Relaxed structures from a DFT study of these cases:
- PH3 adsorbed on bare Si(100), with buckled dimers (p(2×2))
- the reaction PH3 → PH2* + H* on bare Si(100), with buckled dimers (p(2×2))

They can include metastable forms and reference structures, such as a clean host or a free molecule. Learned potentials proposed many of the starting structures, and made any amorphous part.

A slab (H19PSi56), relaxed in r2SCAN+rVV10 with the first 32 atoms held:
76
Lattice="10.8715 0 0 0 10.8715 0 0 0 25" pbc="T T F"
H 0.814 0.798 6.007
H 6.227 0.815 6
H 1.92 1.904 6.007
H 7.338 1.927 6
H 3.515 3.532 6.007
H 8.969 3.509 6
H 4.622 4.638 6.007
H 10.08 4.62 6
H 6.25 6.233 6.007
H 0.791 6.251 6
H 7.356 7.339 6.007
H 1.903 7.362 6
H 3.533 8.945 6
H 8.951 8.968 6.007
H 4.644 10.056 6
H 10.057 10.074 6.007
Si 0 0 6.928
Si 5.436 0 6.928
Si 2.718 2.718 6.928
Si 8.154 2.718 6.928
Si 0 5.436 6.928
Si 5.436 5.436 6.928
Si 2.718 8.154 6.928
Si 8.154 8.154 6.928
Si 4.077 1.359 8.287
Si 9.513 1.359 8.287
Si 1.359 4.077 8.287
Si 6.795 4.077 8.287
Si 4.077 6.795 8.287
Si 9.513 6.795 8.287
Si 1.359 9.513 8.287
Si 6.795 9.513 8.287
Si 8.143 0.014 9.644
Si 5.48 2.674 9.645
Si 10.828 2.762 9.641
Si 2.705 5.447 9.644
Si 8.164 5.426 9.643
Si 0.044 8.11 9.645
Si 5.389 8.201 9.639
Si 2.731 10.859 9.644
Si 1.34 1.379 10.9
Si 4.094 4.059 10.904
Si 6.771 6.82 10.896
Si 9.531 9.496 10.904
Si 6.813 1.335 11.101
Si 9.495 4.095 11.095
Si 1.383 6.777 11.101
Si 4.057 9.533 11.1
Si 0.007 0 12.228
Si 2.72 2.712 12.229
Si 5.433 5.436 12.217
Si 8.154 8.157 12.217
Si 8.156 2.716 12.501
Si 0.002 5.434 12.501
Si 2.731 8.147 12.511
Si 5.443 10.859 12.511
Si 6.645 4.101 13.713
Si 9.489 6.946 13.713
Si 9.661 1.354 13.756
Si 4.083 1.501 13.763
Si 1.363 3.928 13.756
Si 4.252 6.8 13.77
Si 6.789 9.337 13.77
Si 1.217 9.507 13.763
Si 2.025 0.693 14.509
Si 3.43 4.743 14.471
Si 8.847 10.159 14.472
Si 7.545 6.045 14.71
Si 0.443 2.274 15.211
Si 5.006 3.176 15.18
Si 10.414 8.584 15.181
Si 5.878 7.711 15.283
H 9.319 4.279 16.637
P 8.317 5.273 16.723
H 7.364 4.669 17.564
H 8.909 6.226 17.572

A slab (H19PSi56), relaxed in r2SCAN+rVV10 with the first 32 atoms held:
76
Lattice="10.8715 0 0 0 10.8715 0 0 0 25" pbc="T T F"
H 0.814 0.798 6.007
H 6.227 0.815 6
H 1.92 1.904 6.007
H 7.338 1.927 6
H 3.515 3.532 6.007
H 8.969 3.509 6
H 4.622 4.638 6.007
H 10.08 4.62 6
H 6.25 6.233 6.007
H 0.791 6.251 6
H 7.356 7.339 6.007
H 1.903 7.362 6
H 3.533 8.945 6
H 8.951 8.968 6.007
H 4.644 10.056 6
H 10.057 10.074 6.007
Si 0 0 6.928
Si 5.436 0 6.928
Si 2.718 2.718 6.928
Si 8.154 2.718 6.928
Si 0 5.436 6.928
Si 5.436 5.436 6.928
Si 2.718 8.154 6.928
Si 8.154 8.154 6.928
Si 4.077 1.359 8.287
Si 9.513 1.359 8.287
Si 1.359 4.077 8.287
Si 6.795 4.077 8.287
Si 4.077 6.795 8.287
Si 9.513 6.795 8.287
Si 1.359 9.513 8.287
Si 6.795 9.513 8.287
Si 8.141 0.011 9.644
Si 5.48 2.674 9.645
Si 10.824 2.766 9.64
Si 2.707 5.449 9.644
Si 8.166 5.424 9.644
Si 0.044 8.11 9.645
Si 5.392 8.198 9.641
Si 2.728 10.862 9.644
Si 1.335 1.383 10.897
Si 4.095 4.06 10.904
Si 6.775 6.814 10.9
Si 9.53 9.494 10.904
Si 6.819 1.341 11.101
Si 9.493 4.097 11.101
Si 1.378 6.771 11.101
Si 4.059 9.531 11.095
Si 10.868 0 12.218
Si 2.718 2.721 12.218
Si 5.442 5.435 12.229
Si 8.154 8.148 12.229
Si 8.166 2.711 12.512
Si 0.007 5.424 12.511
Si 2.72 8.153 12.502
Si 5.437 10.87 12.501
Si 4.053 1.51 13.714
Si 1.208 9.537 13.714
Si 9.688 1.365 13.771
Si 1.354 3.902 13.77
Si 6.652 4.071 13.763
Si 4.226 6.791 13.757
Si 9.519 6.938 13.763
Si 6.799 9.365 13.756
Si 3.411 4.725 14.473
Si 7.46 6.13 14.508
Si 8.865 10.18 14.473
Si 2.11 0.609 14.711
Si 4.978 3.149 15.182
Si 5.879 7.711 15.212
Si 10.441 8.612 15.182
Si 0.443 2.276 15.282
H 3.87 9.715 16.65
P 2.874 10.716 16.728
H 3.472 0.801 17.57
H 1.916 10.125 17.573

A slab (H19PSi56), relaxed in r2SCAN+rVV10 with the first 32 atoms held:
76
Lattice="10.8715 0 0 0 10.8715 0 0 0 25" pbc="T T F"
H 0.814 0.798 6.007
H 6.227 0.815 6
H 1.92 1.904 6.007
H 7.338 1.927 6
H 3.515 3.532 6.007
H 8.969 3.509 6
H 4.622 4.638 6.007
H 10.08 4.62 6
H 6.25 6.233 6.007
H 0.791 6.251 6
H 7.356 7.339 6.007
H 1.903 7.362 6
H 3.533 8.945 6
H 8.951 8.968 6.007
H 4.644 10.056 6
H 10.057 10.074 6.007
Si 0 0 6.928
Si 5.436 0 6.928
Si 2.718 2.718 6.928
Si 8.154 2.718 6.928
Si 0 5.436 6.928
Si 5.436 5.436 6.928
Si 2.718 8.154 6.928
Si 8.154 8.154 6.928
Si 4.077 1.359 8.287
Si 9.513 1.359 8.287
Si 1.359 4.077 8.287
Si 6.795 4.077 8.287
Si 4.077 6.795 8.287
Si 9.513 6.795 8.287
Si 1.359 9.513 8.287
Si 6.795 9.513 8.287
Si 8.134 0.023 9.64
Si 5.471 2.686 9.643
Si 10.827 2.763 9.641
Si 8.176 5.414 9.645
Si 2.695 5.455 9.64
Si 0.032 8.119 9.644
Si 5.407 8.183 9.644
Si 2.729 10.861 9.647
Si 1.336 1.383 10.904
Si 4.079 4.07 10.902
Si 6.792 6.798 10.911
Si 9.52 9.511 10.902
Si 6.819 1.361 11.096
Si 9.503 4.087 11.111
Si 1.357 6.771 11.096
Si 4.07 9.52 11.084
Si 2.724 2.717 12.223
Si 5.481 5.382 12.227
Si 8.207 8.109 12.227
Si 0.001 10.867 12.224
Si 5.432 0.011 12.476
Si 8.157 2.719 12.528
Si 0 5.433 12.528
Si 2.708 8.159 12.476
Si 4.064 1.506 13.72
Si 4.135 6.714 13.722
Si 1.212 9.527 13.72
Si 6.876 9.455 13.722
Si 9.689 1.369 13.774
Si 1.35 3.9 13.773
Si 6.711 4.139 13.793
Si 9.45 6.879 13.793
Si 3.44 4.622 14.476
Si 6.251 7.339 14.474
Si 8.966 10.152 14.479
Si 2.117 0.602 14.694
Si 7.797 5.792 15.127
Si 5.051 3.111 15.171
Si 10.478 8.54 15.17
Si 0.454 2.265 15.261
P 2.744 10.848 16.803
H 3.741 9.858 16.936
H 3.261 1.011 17.603
H 1.712 10.325 17.603

A slab (H19PSi56), relaxed in r2SCAN+rVV10 with the first 32 atoms held:
76
Lattice="10.8715 0 0 0 10.8715 0 0 0 25" pbc="T T F"
H 0.814 0.798 6.007
H 6.227 0.815 6
H 1.92 1.904 6.007
H 7.338 1.927 6
H 3.515 3.532 6.007
H 8.969 3.509 6
H 4.622 4.638 6.007
H 10.08 4.62 6
H 6.25 6.233 6.007
H 0.791 6.251 6
H 7.356 7.339 6.007
H 1.903 7.362 6
H 3.533 8.945 6
H 8.951 8.968 6.007
H 4.644 10.056 6
H 10.057 10.074 6.007
Si 0 0 6.928
Si 5.436 0 6.928
Si 2.718 2.718 6.928
Si 8.154 2.718 6.928
Si 0 5.436 6.928
Si 5.436 5.436 6.928
Si 2.718 8.154 6.928
Si 8.154 8.154 6.928
Si 4.077 1.359 8.287
Si 9.513 1.359 8.287
Si 1.359 4.077 8.287
Si 6.795 4.077 8.287
Si 4.077 6.795 8.287
Si 9.513 6.795 8.287
Si 1.359 9.513 8.287
Si 6.795 9.513 8.287
Si 8.141 0.013 9.644
Si 5.483 2.671 9.639
Si 10.828 2.761 9.646
Si 2.708 5.446 9.643
Si 8.167 5.425 9.644
Si 0.044 8.111 9.641
Si 5.393 8.197 9.646
Si 2.729 10.858 9.644
Si 1.341 1.376 10.904
Si 4.101 4.053 10.896
Si 6.778 6.813 10.905
Si 9.532 9.494 10.9
Si 6.814 1.339 11.101
Si 9.488 4.095 11.101
Si 1.377 6.777 11.094
Si 4.06 9.537 11.101
Si 10.866 0 12.229
Si 2.719 2.715 12.217
Si 5.439 5.435 12.218
Si 8.154 8.16 12.23
Si 5.429 0.013 12.513
Si 8.14 2.725 12.513
Si 10.87 5.438 12.5
Si 2.716 8.156 12.5
Si 1.384 3.927 13.711
Si 4.229 6.772 13.712
Si 9.655 1.364 13.764
Si 4.083 1.535 13.773
Si 6.618 4.071 13.772
Si 9.51 6.943 13.757
Si 6.79 9.371 13.764
Si 1.211 9.517 13.757
Si 2.025 0.712 14.476
Si 7.443 6.128 14.473
Si 8.85 10.177 14.511
Si 3.324 4.831 14.713
Si 0.458 2.29 15.18
Si 5.867 7.695 15.181
Si 10.433 8.594 15.215
Si 4.99 3.162 15.288
H 1.528 6.622 16.584
P 2.532 5.632 16.705
H 1.931 4.69 17.56
H 3.47 6.253 17.551

A slab (H19PSi56), relaxed in r2SCAN+rVV10 with the first 32 atoms held:
76
Lattice="10.8715 0 0 0 10.8715 0 0 0 25" pbc="T T F"
H 0.814 0.798 6.007
H 6.227 0.815 6
H 1.92 1.904 6.007
H 7.338 1.927 6
H 3.515 3.532 6.007
H 8.969 3.509 6
H 4.622 4.638 6.007
H 10.08 4.62 6
H 6.25 6.233 6.007
H 0.791 6.251 6
H 7.356 7.339 6.007
H 1.903 7.362 6
H 3.533 8.945 6
H 8.951 8.968 6.007
H 4.644 10.056 6
H 10.057 10.074 6.007
Si 0 0 6.928
Si 5.436 0 6.928
Si 2.718 2.718 6.928
Si 8.154 2.718 6.928
Si 0 5.436 6.928
Si 5.436 5.436 6.928
Si 2.718 8.154 6.928
Si 8.154 8.154 6.928
Si 4.077 1.359 8.287
Si 9.513 1.359 8.287
Si 1.359 4.077 8.287
Si 6.795 4.077 8.287
Si 4.077 6.795 8.287
Si 9.513 6.795 8.287
Si 1.359 9.513 8.287
Si 6.795 9.513 8.287
Si 8.145 0.009 9.644
Si 5.473 2.681 9.638
Si 10.835 2.758 9.644
Si 8.17 5.424 9.646
Si 2.697 5.457 9.642
Si 0.046 8.109 9.641
Si 5.396 8.191 9.644
Si 2.73 10.855 9.647
Si 1.343 1.373 10.912
Si 4.089 4.067 10.894
Si 6.781 6.812 10.912
Si 9.536 9.49 10.902
Si 6.809 1.345 11.083
Si 9.512 4.105 11.098
Si 1.371 6.784 11.108
Si 4.049 9.513 11.098
Si 2.673 2.772 12.215
Si 5.385 5.483 12.217
Si 8.158 8.157 12.234
Si 10.87 10.866 12.234
Si 8.167 2.712 12.477
Si 0.015 5.431 12.528
Si 2.725 8.139 12.529
Si 5.442 10.859 12.476
Si 3.994 1.439 13.681
Si 6.714 4.158 13.683
Si 9.654 1.361 13.757
Si 1.471 4.023 13.787
Si 4.132 6.683 13.79
Si 9.526 6.955 13.77
Si 6.792 9.373 13.758
Si 1.201 9.499 13.773
Si 1.937 0.71 14.491
Si 7.442 6.218 14.485
Si 8.851 10.176 14.486
Si 4.705 3.446 14.705
Si 0.441 2.339 15.141
Si 5.817 7.715 15.145
Si 3.065 5.088 15.211
Si 10.417 8.607 15.229
P 5.39 2.771 16.787
H 6.387 1.776 16.898
H 4.373 2.245 17.606
H 5.915 3.793 17.6

A slab (H19PSi56), relaxed in r2SCAN+rVV10 with the first 32 atoms held:
76
Lattice="10.8715 0 0 0 10.8715 0 0 0 25" pbc="T T F"
H 0.814 0.797 6.007
H 6.227 0.815 6
H 1.92 1.904 6.007
H 7.338 1.927 6
H 3.515 3.532 6.007
H 8.969 3.509 6
H 4.622 4.638 6.007
H 10.08 4.62 6
H 6.25 6.233 6.007
H 0.791 6.251 6
H 7.356 7.339 6.007
H 1.903 7.362 6
H 3.533 8.945 6
H 8.951 8.968 6.007
H 4.644 10.056 6
H 10.057 10.074 6.007
Si 0 0 6.928
Si 5.436 0 6.928
Si 2.718 2.718 6.928
Si 8.154 2.718 6.928
Si 0 5.436 6.928
Si 5.436 5.436 6.928
Si 2.718 8.154 6.928
Si 8.154 8.154 6.928
Si 4.077 1.359 8.287
Si 9.513 1.359 8.287
Si 1.359 4.077 8.287
Si 6.795 4.077 8.287
Si 4.077 6.795 8.287
Si 9.513 6.795 8.287
Si 1.359 9.513 8.287
Si 6.795 9.513 8.287
Si 8.141 0.011 9.644
Si 5.465 2.682 9.643
Si 10.843 2.752 9.644
Si 8.166 5.426 9.644
Si 2.701 5.451 9.646
Si 0.039 8.118 9.645
Si 5.395 8.191 9.642
Si 2.736 10.855 9.643
Si 1.364 1.376 10.913
Si 4.085 4.06 10.914
Si 6.775 6.81 10.909
Si 9.532 9.502 10.915
Si 6.799 1.338 11.083
Si 9.506 4.096 11.083
Si 1.375 6.788 11.097
Si 4.057 9.517 11.096
Si 5.408 5.456 12.226
Si 8.152 8.156 12.238
Si 0.032 10.861 12.226
Si 2.72 2.722 12.25
Si 8.153 2.713 12.463
Si 10.867 5.441 12.497
Si 2.72 8.15 12.516
Si 5.443 10.856 12.495
Si 9.608 1.313 13.71
Si 4.015 1.414 13.739
Si 1.432 4.009 13.732
Si 6.701 4.114 13.715
Si 4.198 6.751 13.752
Si 9.511 6.939 13.764
Si 6.78 9.352 13.774
Si 1.232 9.538 13.753
Si 7.439 6.177 14.492
Si 8.851 10.123 14.49
Si 2.195 0.487 14.871
Si 4.877 3.261 14.9
Si 3.2 4.981 14.95
Si 0.53 2.202 14.952
Si 5.836 7.706 15.2
Si 10.449 8.591 15.183
H 0.12 2.556 16.341
H 1.738 6.501 16.708
P 2.554 5.394 17.084
H 3.68 6.214 17.373
